Relaxed structures from a DFT study of Ti substituting for Si at the Σ11 (113)[1-10] symmetric tilt grain boundary in fluorite CoSi2

They can include metastable forms and reference structures, such as a clean host or a free molecule. Learned potentials proposed many of the starting structures, and made any amorphous part.

A periodic cell (Co60Si119Ti), relaxed in r2SCAN with the first 26 atoms held:
180
Lattice="9.3966 6.233 0 -5.638 6.233 0 0 0 24.167" pbc="T T T"
Si -1.751 3.025 0.036
Si 1.753 2.995 0.038
Si 3.632 9.229 0.038
Si 0.128 9.258 0.036
Si -3.774 4.719 1.103
Si 3.744 4.719 1.103
Si 0.012 4.784 1.135
Si 1.891 11.017 1.135
Si -1.89 6.442 1.382
Si 5.627 6.442 1.382
Si 0.009 0.153 1.489
Si 1.889 6.386 1.489
Si 1.903 6.186 22.574
Si 3.783 12.419 22.574
Si -1.891 6.326 22.694
Si 5.626 6.326 22.694
Co -0.003 2.228 22.853
Co 1.876 8.461 22.853
Si -3.765 4.527 23.04
Si 3.752 4.527 23.04
Si -0.001 4.692 23.037
Si 1.878 10.925 23.037
Co -3.831 6.83 24.094
Co 3.687 6.83 24.094
Co 0.06 6.886 24.142
Co 7.578 6.886 24.142
Co -1.873 4.112 2.034
Co 5.645 4.112 2.036
Co 1.869 4.048 2.057
Co 3.749 10.283 2.056
Si 1.884 1.768 2.288
Si -0.003 8.036 2.292
Si 3.764 8.002 2.286
Si 7.522 8.034 2.29
Si -0.012 3.503 3.299
Si 3.767 3.501 3.28
Si 1.87 9.738 3.3
Si 5.648 9.727 3.276
Co 0.007 1.222 3.493
Co 5.645 7.446 3.45
Co -1.88 7.45 3.466
Co 1.88 7.455 3.479
Si 1.876 5.204 4.046
Si 3.759 11.432 4.047
Si -1.872 5.205 4.054
Si 5.644 5.207 4.06
Si -3.752 6.901 4.747
Si 0.002 6.9 4.74
Si 3.767 6.893 4.729
Si 7.511 6.903 4.743
Co -3.754 4.636 5.251
Co -0.002 4.643 5.279
Co 3.757 4.641 5.26
Co 1.887 10.887 5.279
Si 1.886 8.574 5.546
Si 5.642 8.562 5.539
Si 0.01 2.338 5.562
Si -1.882 8.572 5.551
Si 1.883 4.07 6.427
Si 5.64 4.082 6.445
Si -1.877 4.071 6.462
Si 3.757 10.309 6.458
Co 0.018 8.02 6.75
Co 3.765 8.01 6.73
Co 1.885 1.746 6.804
Co 7.506 8.008 6.764
Si -3.765 5.704 7.188
Si 0.002 5.75 7.266
Si 7.536 5.734 7.284
Si 3.758 5.761 7.253
Si -0.069 1.216 7.916
Si 5.626 7.421 7.95
Si -1.786 7.463 7.905
Si 1.893 7.455 7.946
Co 1.873 5.231 8.519
Co 5.64 5.188 8.518
Co -1.919 5.211 8.562
Co 3.812 11.445 8.587
Si 1.867 3.039 8.686
Si 0.008 9.14 8.749
Si 3.765 9.099 8.694
Si -1.887 2.894 8.754
Ti -3.707 6.954 9.489
Si -0.081 4.605 9.703
Si 3.837 4.601 9.72
Si 1.822 10.86 9.698
Si -3.665 4.449 9.799
Co -0.002 2.326 9.983
Co -1.882 8.538 10.001
Co 5.604 8.457 10.021
Co 1.904 8.56 10.001
Si 1.846 6.283 10.519
Si 5.643 6.121 10.642
Co 1.879 4.003 10.798
Si -1.788 6.092 10.813
Si 9.331 6.251 10.761
Co 3.735 10.183 10.818
Si 3.743 7.754 10.963
Si 7.518 7.934 10.967
Si 0.007 7.972 10.967
Si 0.149 3.241 12.089
Si 3.611 3.23 12.089
Co -3.826 5.541 12.077
Co 0.097 5.628 12.053
Co 3.688 5.596 12.069
Co 7.541 5.599 12.07
Si 1.955 9.441 12.142
Si 5.517 9.4 12.143
Si 1.865 1.48 12.945
Si 0.01 7.739 13.196
Si 3.733 7.688 13.234
Si 7.516 7.733 13.195
Si -1.889 6.029 13.488
Si 5.627 6.021 13.492
Si 1.871 6.077 13.6
Si 3.762 12.309 13.572
Co -1.93 8.334 14.049
Co 0.04 2.153 14.07
Co 5.624 8.346 14.133
Co 1.874 8.407 14.162
Si 0.001 4.446 14.348
Si -3.765 4.431 14.361
Si 3.748 4.416 14.35
Si 1.87 10.696 14.377
Si -1.868 2.731 15.342
Si 1.884 2.697 15.329
Si -0.043 8.966 15.349
Si 3.763 8.97 15.383
Co -1.88 5.004 15.524
Co 5.615 5.005 15.54
Co 1.879 4.993 15.57
Co 3.761 11.247 15.564
Si 0.013 1.037 16.099
Si -1.897 7.258 16.1
Si 1.875 7.254 16.141
Si 5.63 7.253 16.145
Si -3.75 5.564 16.816
Si -0.01 5.574 16.796
Si 3.755 5.564 16.831
Si 7.506 5.578 16.796
Co 1.88 1.587 17.335
Co -0.02 7.827 17.319
Co 7.526 7.831 17.317
Co 3.755 7.822 17.351
Si -1.885 3.904 17.625
Si 1.882 3.886 17.628
Si 5.625 3.901 17.632
Si 3.761 10.133 17.639
Si 0.003 2.174 18.506
Si -1.884 8.401 18.52
Si 1.865 8.407 18.508
Si 5.646 8.402 18.518
Co -3.757 4.469 18.843
Co -0.002 4.484 18.803
Co 1.875 10.719 18.803
Co 3.756 4.465 18.852
Si -3.768 6.727 19.332
Si 0.002 6.729 19.324
Si 3.747 6.723 19.34
Si 7.526 6.733 19.323
Si -1.873 5.043 20.034
Si 1.87 5.042 20.03
Si 5.642 5.044 20.036
Si 3.752 11.277 20.03
Co -0.002 1.061 20.589
Co -1.877 7.281 20.588
Co 1.873 7.296 20.589
Co 5.642 7.283 20.585
Si 3.763 3.338 20.826
Si -0.006 3.378 20.757
Si 1.87 9.612 20.757
Si 5.643 9.574 20.823
Si 1.949 1.62 21.761
Si -0.08 7.876 21.781
Si 3.829 7.853 21.76
Si 7.439 7.875 21.78
Co 1.85 3.906 22.082
Co -1.854 3.958 22.094
Co 5.663 3.958 22.096
Co 3.729 10.139 22.079

A periodic cell (Co60Si119Ti), relaxed in r2SCAN with the first 26 atoms held:
180
Lattice="9.3966 6.233 0 -5.638 6.233 0 0 0 24.167" pbc="T T T"
Si -1.751 3.025 0.036
Si 1.753 2.995 0.038
Si 3.632 9.229 0.038
Si 0.128 9.258 0.036
Si -3.774 4.719 1.103
Si 3.744 4.719 1.103
Si 0.012 4.784 1.135
Si 1.891 11.017 1.135
Si -1.89 6.442 1.382
Si 5.627 6.442 1.382
Si 0.009 0.153 1.489
Si 1.889 6.386 1.489
Si 1.903 6.186 22.574
Si 3.783 12.419 22.574
Si -1.891 6.326 22.694
Si 5.626 6.326 22.694
Co -0.003 2.228 22.853
Co 1.876 8.461 22.853
Si -3.765 4.527 23.04
Si 3.752 4.527 23.04
Si -0.001 4.692 23.037
Si 1.878 10.925 23.037
Co -3.831 6.83 24.094
Co 3.687 6.83 24.094
Co 0.06 6.886 24.142
Co 7.578 6.886 24.142
Co -1.872 4.11 2.029
Co 5.644 4.11 2.03
Co 1.869 4.045 2.052
Co 3.749 10.279 2.054
Si 1.881 1.766 2.284
Si -0.002 8.033 2.281
Si 3.764 8.001 2.284
Si 7.519 8.034 2.282
Si -0.012 3.493 3.288
Si 3.767 3.492 3.27
Si 1.867 9.727 3.287
Si 5.649 9.725 3.27
Co -1.877 7.445 3.445
Co 5.646 7.444 3.446
Co -0.003 1.216 3.48
Co 1.877 7.449 3.476
Si -1.876 5.203 4.048
Si 1.876 5.194 4.041
Si 5.641 5.202 4.048
Si 3.757 11.429 4.045
Si -3.753 6.883 4.716
Si -0.008 6.892 4.728
Si 3.767 6.879 4.704
Si 7.512 6.896 4.744
Co -3.752 4.635 5.244
Co 3.759 4.633 5.242
Co -0.002 4.64 5.258
Co 1.874 10.874 5.258
Si -1.878 8.56 5.534
Si 1.873 8.568 5.542
Si 5.65 8.561 5.534
Si -0.006 2.333 5.55
Si -1.881 4.072 6.439
Si 1.881 4.057 6.42
Si 5.632 4.067 6.434
Si 3.762 10.295 6.414
Co 1.882 1.752 6.717
Co -0.011 7.996 6.741
Co 3.768 7.98 6.694
Co 7.513 8.009 6.763
Si -3.763 5.743 7.237
Si 0.007 5.741 7.249
Si 3.754 5.738 7.238
Si 7.518 5.751 7.245
Si 0.003 1.203 7.94
Si -1.885 7.431 7.949
Si 1.888 7.404 7.889
Si 5.63 7.436 7.953
Co -1.879 5.198 8.508
Co 1.885 5.166 8.498
Co 5.629 5.202 8.503
Co 3.757 11.424 8.477
Si 3.774 9.099 8.641
Si -1.888 2.904 8.738
Si 1.891 2.857 8.67
Si -0.018 9.135 8.714
Si -3.676 4.615 9.681
Si -0.069 4.628 9.675
Si 3.845 4.596 9.704
Si 1.799 10.847 9.678
Co 1.906 8.532 9.892
Co 0.027 2.348 9.986
Co -1.899 8.513 10.015
Co 5.601 8.532 10.017
Si -0.035 0.079 10.463
Si 1.87 6.284 10.48
Si -1.868 6.154 10.618
Si 5.637 6.17 10.608
Co 3.778 10.272 10.721
Co 1.882 4.013 10.763
Si 1.874 1.557 10.949
Si 0.022 7.922 10.931
Si 3.731 7.819 10.96
Si 7.519 7.971 10.957
Co 0.071 5.658 12.01
Co 7.585 5.686 11.995
Si 0.123 3.245 12.121
Si 3.617 3.229 12.12
Co -3.821 5.609 12.052
Co 3.692 5.603 12.052
Ti 1.906 9.461 12.1
Si 5.487 9.479 12.12
Si 1.859 1.462 13.217
Si 3.706 7.708 13.232
Si 0.042 7.765 13.198
Si 7.523 7.767 13.191
Si -1.868 6.039 13.456
Si 5.636 6.034 13.464
Si 1.87 6.09 13.596
Si 3.739 12.317 13.574
Co 0.005 2.197 14.145
Co -1.883 8.364 14.104
Co 5.614 8.373 14.113
Co 1.873 8.408 14.251
Si 3.763 4.441 14.372
Si -3.765 4.453 14.372
Si -0.004 4.475 14.372
Si 1.877 10.707 14.436
Si 1.893 2.742 15.379
Si -1.897 2.755 15.359
Si -0.04 8.992 15.389
Si 3.778 8.993 15.404
Co -1.883 5.038 15.527
Co 1.883 5.011 15.577
Co 5.615 5.05 15.559
Co 3.77 11.278 15.594
Si 0.003 1.061 16.145
Si -1.884 7.28 16.139
Si 5.631 7.289 16.147
Si 1.878 7.251 16.2
Si -3.747 5.589 16.837
Si -0.012 5.592 16.809
Si 3.758 5.587 16.848
Si 7.507 5.606 16.816
Co 7.515 7.856 17.338
Co 1.886 1.61 17.355
Co -0.014 7.843 17.358
Co 3.764 7.842 17.374
Si -1.886 3.928 17.633
Si 5.625 3.923 17.649
Si 1.883 3.911 17.652
Si 3.768 10.153 17.657
Si 0 2.189 18.519
Si -1.882 8.418 18.542
Si 1.873 8.425 18.528
Si 5.645 8.419 18.538
Co -0.004 4.501 18.814
Co 1.877 10.735 18.812
Co -3.751 4.484 18.86
Co 3.755 4.482 18.865
Si -3.766 6.739 19.345
Si 0.004 6.74 19.35
Si 7.524 6.745 19.335
Si 3.751 6.736 19.356
Si -1.872 5.054 20.047
Si 1.869 5.052 20.045
Si 5.644 5.054 20.046
Si 3.754 11.288 20.039
Co -0.001 1.07 20.594
Co -1.879 7.29 20.599
Co 1.876 7.302 20.597
Co 5.643 7.291 20.597
Si 3.762 3.346 20.833
Si -0.007 3.386 20.762
Si 1.871 9.621 20.764
Si 5.645 9.58 20.831
Si 1.95 1.622 21.771
Si -0.081 7.879 21.789
Si 3.831 7.857 21.769
Si 7.439 7.878 21.787
Co 1.849 3.907 22.085
Co -1.854 3.959 22.099
Co 5.663 3.959 22.098
Co 3.729 10.142 22.081

A periodic cell (Co60Si119Ti), relaxed in r2SCAN with the first 26 atoms held:
180
Lattice="9.3966 6.233 0 -5.638 6.233 0 0 0 24.167" pbc="T T T"
Si -1.751 3.025 0.036
Si 1.753 2.995 0.038
Si 3.632 9.229 0.038
Si 0.128 9.258 0.036
Si -3.774 4.719 1.103
Si 3.744 4.719 1.103
Si 0.012 4.784 1.135
Si 1.891 11.017 1.135
Si -1.89 6.442 1.382
Si 5.627 6.442 1.382
Si 0.009 0.153 1.489
Si 1.889 6.386 1.489
Si 1.903 6.186 22.574
Si 3.783 12.419 22.574
Si -1.891 6.326 22.694
Si 5.626 6.326 22.694
Co -0.003 2.228 22.853
Co 1.876 8.461 22.853
Si -3.765 4.527 23.04
Si 3.752 4.527 23.04
Si -0.001 4.692 23.037
Si 1.878 10.925 23.037
Co -3.831 6.83 24.094
Co 3.687 6.83 24.094
Co 0.06 6.886 24.142
Co 7.578 6.886 24.142
Co -1.873 4.109 2.03
Co 5.645 4.109 2.031
Co 1.87 4.045 2.053
Co 3.749 10.278 2.053
Si 1.882 1.766 2.286
Si -0.001 8.032 2.284
Si 3.762 7.999 2.287
Si 7.516 8.031 2.284
Si -0.013 3.489 3.286
Si 3.768 3.488 3.272
Si 1.868 9.722 3.287
Si 5.647 9.72 3.272
Co -1.875 7.441 3.449
Co -0.003 1.213 3.48
Co 1.877 7.446 3.48
Co 5.642 7.441 3.45
Si 1.878 5.191 4.046
Si 3.757 11.424 4.046
Si -1.878 5.198 4.052
Si 5.64 5.198 4.053
Si -3.753 6.876 4.715
Si -0.006 6.889 4.739
Si 3.764 6.877 4.718
Si 7.511 6.889 4.74
Co -3.758 4.626 5.246
Co 3.759 4.627 5.248
Co -0.003 4.633 5.256
Co 1.879 10.867 5.257
Si -0.006 2.327 5.549
Si -1.874 8.553 5.542
Si 5.643 8.552 5.544
Si 1.876 8.56 5.55
Si -1.883 4.056 6.434
Si 1.878 4.051 6.423
Si 5.636 4.056 6.434
Si 3.76 10.283 6.426
Co 1.878 1.74 6.716
Co 3.759 7.973 6.722
Co 0 7.991 6.757
Co 7.516 7.991 6.761
Si -3.768 5.731 7.242
Si 0.007 5.735 7.247
Si 3.751 5.731 7.244
Si 7.528 5.735 7.248
Si 0.005 1.186 7.947
Si -1.886 7.417 7.941
Si 1.883 7.42 7.949
Si 5.631 7.419 7.951
Co -1.884 5.181 8.492
Co 1.877 5.171 8.497
Co 5.639 5.181 8.492
Co 3.761 11.402 8.504
Si -1.883 2.894 8.734
Si 1.887 2.853 8.664
Si -0.004 9.125 8.732
Si 3.764 9.084 8.671
Si -3.678 4.593 9.693
Si -0.074 4.62 9.674
Si 3.838 4.596 9.681
Si 1.806 10.851 9.678
Co 0.034 2.335 9.987
Co -1.905 8.507 9.992
Co 5.614 8.517 10.003
Co 1.904 8.567 9.993
Si -0.015 0.056 10.479
Si 1.86 6.289 10.479
Si -1.875 6.146 10.591
Si 5.653 6.159 10.584
Co 1.881 4.006 10.751
Co 3.759 10.232 10.76
Si 0.002 7.937 10.948
Si 7.529 7.946 10.941
Si 1.883 1.557 10.954
Si 3.759 7.788 10.958
Co -3.829 5.581 12.03
Co 0.058 5.635 11.974
Co 3.711 5.587 11.991
Co 7.61 5.651 11.985
Si 0.115 3.246 12.115
Si 3.679 3.184 12.068
Si 5.509 9.446 12.11
Si 2.005 9.485 12.12
Si 1.865 1.442 13.22
Si 0.018 7.742 13.186
Si 3.754 7.652 13.232
Si 7.533 7.761 13.173
Si -1.873 6.003 13.428
Si 5.703 6.045 13.434
Si 1.83 6.104 13.554
Si 3.748 12.319 13.559
Co 0 2.185 14.133
Co -1.883 8.296 14.124
Co 1.896 8.431 14.128
Co 5.64 8.38 14.108
Ti 3.757 4.457 14.332
Si -3.757 4.448 14.355
Si -0.015 4.462 14.385
Si 1.893 10.698 14.384
Si -1.889 2.755 15.358
Si 1.887 2.758 15.367
Si -0.003 8.994 15.356
Si 3.777 8.982 15.367
Co -1.896 5.037 15.536
Co 1.837 5.05 15.591
Co 5.672 5.055 15.555
Co 3.778 11.267 15.564
Si 0.004 1.058 16.133
Si 1.872 7.299 16.14
Si 5.643 7.291 16.143
Si -1.881 7.279 16.157
Si -3.753 5.592 16.839
Si -0.032 5.615 16.832
Si 3.76 5.602 16.817
Si 7.54 5.613 16.826
Co 7.527 7.865 17.342
Co 1.88 1.616 17.351
Co -0.008 7.87 17.35
Co 3.76 7.859 17.352
Si -1.885 3.931 17.634
Si 1.873 3.925 17.647
Si 5.642 3.942 17.637
Si 3.766 10.158 17.64
Si 0.005 2.199 18.524
Si -1.884 8.428 18.533
Si 1.88 8.432 18.522
Si 5.643 8.423 18.529
Co -0.009 4.506 18.826
Co 3.76 4.492 18.847
Co 1.888 10.741 18.822
Co -3.755 4.488 18.857
Si -3.767 6.745 19.344
Si 3.75 6.747 19.339
Si 0.009 6.75 19.338
Si 7.525 6.75 19.334
Si -1.878 5.06 20.049
Si 1.873 5.057 20.04
Si 5.647 5.056 20.042
Si 3.76 11.291 20.044
Co -0.002 1.071 20.595
Co -1.877 7.296 20.593
Co 1.882 7.304 20.595
Co 5.64 7.291 20.591
Si -0.009 3.388 20.767
Si 3.765 3.355 20.825
Si 1.873 9.621 20.764
Si 5.644 9.581 20.827
Si 1.95 1.625 21.765
Si -0.079 7.881 21.784
Si 3.832 7.858 21.768
Si 7.438 7.878 21.785
Co 1.85 3.909 22.082
Co -1.855 3.96 22.099
Co 5.663 3.962 22.097
Co 3.729 10.141 22.084

A periodic cell (Co60Si119Ti), relaxed in r2SCAN with the first 26 atoms held:
180
Lattice="9.3966 6.233 0 -5.638 6.233 0 0 0 24.167" pbc="T T T"
Si -1.751 3.025 0.036
Si 1.753 2.995 0.038
Si 3.632 9.229 0.038
Si 0.128 9.258 0.036
Si -3.774 4.719 1.103
Si 3.744 4.719 1.103
Si 0.012 4.784 1.135
Si 1.891 11.017 1.135
Si -1.89 6.442 1.382
Si 5.627 6.442 1.382
Si 0.009 0.153 1.489
Si 1.889 6.386 1.489
Si 1.903 6.186 22.574
Si 3.783 12.419 22.574
Si -1.891 6.326 22.694
Si 5.626 6.326 22.694
Co -0.003 2.228 22.853
Co 1.876 8.461 22.853
Si -3.765 4.527 23.04
Si 3.752 4.527 23.04
Si -0.001 4.692 23.037
Si 1.878 10.925 23.037
Co -3.831 6.83 24.094
Co 3.687 6.83 24.094
Co 0.06 6.886 24.142
Co 7.578 6.886 24.142
Co -1.873 4.108 2.03
Co 5.644 4.109 2.03
Co 1.869 4.045 2.053
Co 3.749 10.278 2.054
Si 1.881 1.766 2.287
Si -0.001 8.032 2.284
Si 3.762 7.999 2.287
Si 7.516 8.031 2.284
Si -0.013 3.488 3.287
Si 3.768 3.487 3.271
Si 1.867 9.722 3.287
Si 5.648 9.72 3.272
Co -1.875 7.441 3.449
Co 5.643 7.44 3.45
Co -0.004 1.212 3.481
Co 1.876 7.446 3.48
Si 1.876 5.191 4.046
Si 3.756 11.423 4.047
Si -1.878 5.197 4.052
Si 5.639 5.197 4.053
Si -3.754 6.876 4.718
Si -0.007 6.887 4.739
Si 3.764 6.876 4.717
Si 7.51 6.889 4.742
Co -3.757 4.626 5.246
Co 3.758 4.625 5.245
Co -0.004 4.632 5.257
Co 1.876 10.866 5.258
Si -1.876 8.551 5.542
Si 5.643 8.552 5.543
Si -0.006 2.326 5.551
Si 1.874 8.559 5.55
Si 1.878 4.049 6.423
Si -1.883 4.055 6.437
Si 5.633 4.055 6.434
Si 3.759 10.282 6.423
Co 1.879 1.739 6.72
Co 3.759 7.972 6.718
Co -0.004 7.989 6.757
Co 7.514 7.991 6.763
Si -3.766 5.73 7.241
Si 0.006 5.734 7.247
Si 3.749 5.729 7.241
Si 7.524 5.735 7.249
Si 0.003 1.185 7.945
Si -1.887 7.419 7.949
Si 1.883 7.415 7.939
Si 5.63 7.419 7.954
Co -1.883 5.182 8.497
Co 1.878 5.166 8.497
Co 5.631 5.181 8.493
Co 3.761 11.402 8.495
Si -1.888 2.89 8.739
Si 1.886 2.852 8.668
Si -0.01 9.124 8.731
Si 3.766 9.085 8.666
Si -3.679 4.597 9.694
Si -0.075 4.613 9.673
Si 3.837 4.591 9.689
Si 1.807 10.852 9.666
Co 0.027 2.329 9.987
Co -1.902 8.51 10.004
Co 5.61 8.516 10.009
Co 1.904 8.56 9.977
Si -0.027 0.054 10.476
Si 1.858 6.282 10.474
Si -1.871 6.146 10.596
Si 5.642 6.16 10.584
Co 1.879 3.999 10.756
Co 3.765 10.239 10.752
Si 1.879 1.548 10.94
Si 0.008 7.936 10.95
Si 3.749 7.793 10.954
Si 7.523 7.945 10.963
Co -3.804 5.59 12.039
Co 0.062 5.63 11.982
Co 3.678 5.578 12.02
Co 7.577 5.638 11.964
Si 0.11 3.241 12.11
Si 3.639 3.214 12.111
Si 1.952 9.447 12.068
Si 5.523 9.454 12.115
Si 1.862 1.465 13.205
Si 0.005 7.726 13.186
Si 3.749 7.673 13.219
Si 7.533 7.719 13.201
Si 5.609 6.035 13.423
Si -1.876 6.024 13.452
Si 1.864 6.052 13.541
Si 3.789 12.343 13.567
Co 0.013 2.212 14.134
Co 1.883 8.346 14.142
Co -1.896 8.353 14.107
Co 5.633 8.369 14.11
Ti 1.88 10.692 14.345
Si -3.747 4.432 14.381
Si 3.747 4.427 14.371
Si -0.004 4.482 14.358
Si -1.889 2.748 15.354
Si 1.891 2.746 15.376
Si -0.016 8.988 15.351
Si 3.767 8.995 15.365
Co -1.871 5.036 15.535
Co 1.876 5.02 15.566
Co 5.591 5.049 15.553
Co 3.804 11.284 15.596
Si 0.01 1.064 16.14
Si -1.879 7.282 16.139
Si 1.88 7.275 16.147
Si 5.631 7.287 16.145
Si -0.004 5.601 16.813
Si 7.512 5.613 16.801
Si -3.726 5.598 16.852
Si 3.741 5.599 16.856
Co -0.002 7.855 17.339
Co 7.515 7.864 17.344
Co 1.893 1.62 17.356
Co 3.753 7.859 17.356
Si -1.884 3.93 17.634
Si 1.886 3.92 17.644
Si 5.62 3.932 17.637
Si 3.775 10.163 17.648
Si 0.004 2.195 18.518
Si -1.87 8.424 18.537
Si 1.872 8.432 18.518
Si 5.64 8.424 18.533
Co 0.001 4.505 18.814
Co 1.877 10.741 18.808
Co -3.747 4.488 18.868
Co 3.753 4.486 18.867
Si -3.766 6.743 19.343
Si 0.005 6.749 19.338
Si 3.753 6.744 19.342
Si 7.525 6.75 19.335
Si -1.864 5.057 20.049
Si 1.869 5.058 20.043
Si 5.643 5.055 20.044
Si 3.755 11.288 20.039
Co -0.002 1.071 20.593
Co -1.878 7.292 20.596
Co 1.879 7.307 20.591
Co 5.643 7.29 20.594
Si 3.762 3.348 20.833
Si -0.006 3.387 20.761
Si 1.872 9.625 20.761
Si 5.645 9.58 20.832
Si 1.951 1.625 21.769
Si -0.078 7.88 21.782
Si 3.83 7.858 21.765
Si 7.438 7.879 21.787
Co 1.848 3.91 22.084
Co -1.853 3.959 22.099
Co 5.663 3.96 22.098
Co 3.729 10.142 22.083

A slab (Co60Si119Ti, net moment 1.2 μB), relaxed in r2SCAN with the first 26 atoms held:
180
Lattice="9.3966 6.233 0 -5.638 6.233 0 0 0 36.9" pbc="T T F"
Si 1.898 6.158 16.86
Si 3.777 12.391 16.86
Si -1.894 6.297 16.988
Si 5.623 6.297 16.988
Co -0.006 2.196 17.152
Co 1.874 8.429 17.152
Si -3.769 4.502 17.34
Si 3.748 4.502 17.34
Si -0.004 4.662 17.339
Si 1.875 10.895 17.339
Co -3.834 6.801 18.39
Co 3.683 6.801 18.39
Co 0.057 6.857 18.439
Co 7.574 6.857 18.439
Si -1.757 2.994 18.504
Si 1.75 2.966 18.503
Si 0.123 9.226 18.504
Si 3.63 9.199 18.503
Si -3.775 4.689 19.567
Si 3.742 4.689 19.567
Si 0.009 4.753 19.599
Si 1.889 10.986 19.599
Si -1.894 6.41 19.857
Si 5.624 6.41 19.857
Si 0.006 0.122 19.954
Si 1.886 6.355 19.954
Si -0.326 3.417 6.506
Si 1.746 9.534 6.475
Co 0.142 5.56 6.784
Co 7.316 5.558 6.774
Si 7.515 7.89 7.114
Si 0.083 7.881 7.241
Si 3.606 8.032 7.23
Si -1.712 6.072 7.743
Si 9.142 6.145 7.799
Si 1.953 6.221 7.929
Si 5.537 6.043 8.005
Co 5.58 8.307 8.231
Co 0.026 2.167 8.374
Co -1.869 8.355 8.378
Si -3.744 4.251 8.589
Co 1.87 8.469 8.579
Si 3.784 4.399 8.719
Si 0.024 4.459 8.761
Si 1.847 10.706 8.77
Ti -3.771 6.733 8.933
Si -1.904 2.705 9.518
Si 1.887 2.893 9.554
Si -0.055 8.966 9.626
Si 3.793 8.978 9.622
Co -1.913 5.002 9.893
Co 1.913 5.064 9.941
Co 3.809 11.269 9.888
Co 5.613 4.998 10.008
Si 5.619 7.274 10.33
Si -0.096 1.066 10.438
Si -1.79 7.279 10.428
Si 1.88 7.274 10.454
Si -0.007 5.567 11.118
Si 7.525 5.564 11.129
Si -3.75 5.52 11.228
Si 3.759 5.592 11.195
Co 1.878 1.587 11.532
Co -0.009 7.817 11.646
Co 7.48 7.84 11.571
Co 3.786 7.851 11.618
Si -1.886 3.881 11.934
Si 1.888 3.877 11.95
Si 3.764 10.132 11.939
Si 5.625 3.862 12.002
Si -0.004 2.166 12.781
Si -1.903 8.394 12.819
Si 1.886 8.397 12.813
Si 5.645 8.394 12.829
Co -0.002 4.461 13.107
Co 1.888 10.706 13.122
Co -3.761 4.449 13.182
Co 3.746 4.445 13.182
Si -3.768 6.729 13.588
Si 0.006 6.707 13.637
Si 3.756 6.715 13.616
Si 7.514 6.726 13.597
Si -1.872 5.02 14.345
Si 1.863 5.026 14.344
Si 5.644 5.026 14.348
Si 3.75 11.264 14.349
Co 0 1.053 14.86
Co -1.89 7.261 14.874
Co 1.88 7.278 14.883
Co 5.639 7.26 14.885
Si 3.757 3.311 15.139
Si -0.009 3.359 15.059
Si 5.643 9.545 15.136
Si 1.872 9.59 15.065
Si 1.943 1.594 16.057
Si -0.085 7.849 16.073
Si 3.829 7.828 16.063
Si 7.44 7.851 16.067
Co -1.856 3.93 16.398
Co 1.844 3.88 16.384
Co 5.66 3.926 16.398
Co 3.726 10.112 16.384
Co 1.869 4.016 20.517
Co -1.877 4.079 20.499
Co 5.641 4.079 20.499
Co 3.748 10.248 20.517
Si 1.878 1.737 20.758
Si -0.006 8 20.758
Si 3.758 7.97 20.759
Si 7.511 8 20.757
Si -0.013 3.453 21.745
Si 3.764 3.459 21.744
Si 1.866 9.687 21.746
Si 5.644 9.692 21.745
Co -0.004 1.18 21.95
Co -1.881 7.415 21.93
Co 1.876 7.413 21.95
Co 5.636 7.415 21.93
Si -1.888 5.171 22.52
Si 1.877 5.164 22.509
Si 5.63 5.171 22.52
Si 3.756 11.397 22.509
Si -3.758 6.849 23.203
Si 3.76 6.849 23.203
Si -0.007 6.862 23.221
Si 7.511 6.861 23.22
Co -3.765 4.594 23.724
Co -0.001 4.602 23.704
Co 3.752 4.593 23.724
Co 1.878 10.835 23.704
Si -0.01 2.302 24.013
Si -1.891 8.521 24.029
Si 1.869 8.535 24.013
Si 5.626 8.521 24.03
Si -1.874 4.027 24.89
Si 1.869 4.01 24.887
Si 5.643 4.028 24.89
Si 3.748 10.243 24.887
Co 1.843 1.705 25.224
Co 3.723 7.938 25.224
Co 0.012 7.976 25.238
Co 7.529 7.976 25.238
Si -3.77 5.705 25.711
Si 0.032 5.729 25.675
Si 3.747 5.705 25.711
Si 7.55 5.728 25.675
Si -1.886 7.407 26.418
Si 5.631 7.408 26.418
Si -0.024 1.167 26.505
Si 1.855 7.4 26.505
Co 1.841 5.126 26.946
Co -1.815 5.177 26.904
Co 5.702 5.177 26.904
Co 3.721 11.359 26.947
Si 1.808 2.824 27.175
Si -1.876 2.875 27.232
Si 0.004 9.108 27.232
Si 3.688 9.057 27.176
Si -3.681 4.612 28.012
Si 3.836 4.612 28.012
Si -0.068 4.551 28.167
Si 1.812 10.784 28.167
Co -1.944 8.599 28.337
Co 5.573 8.599 28.338
Co -0.043 2.299 28.575
Co 1.837 8.532 28.575
Si 0.01 0.06 28.933
Si -1.862 6.331 28.938
Si 1.889 6.294 28.933
Si 5.655 6.331 28.938
Co 1.913 3.967 29.23
Co 3.792 10.2 29.23
Si 1.911 1.695 29.65
Si 3.79 7.927 29.649
Si -0.124 8.044 29.568
Si 7.394 8.045 29.569
Co -3.762 5.688 29.964
Co 3.755 5.687 29.963
Si 3.922 3.504 30.415
Si 5.802 9.738 30.415
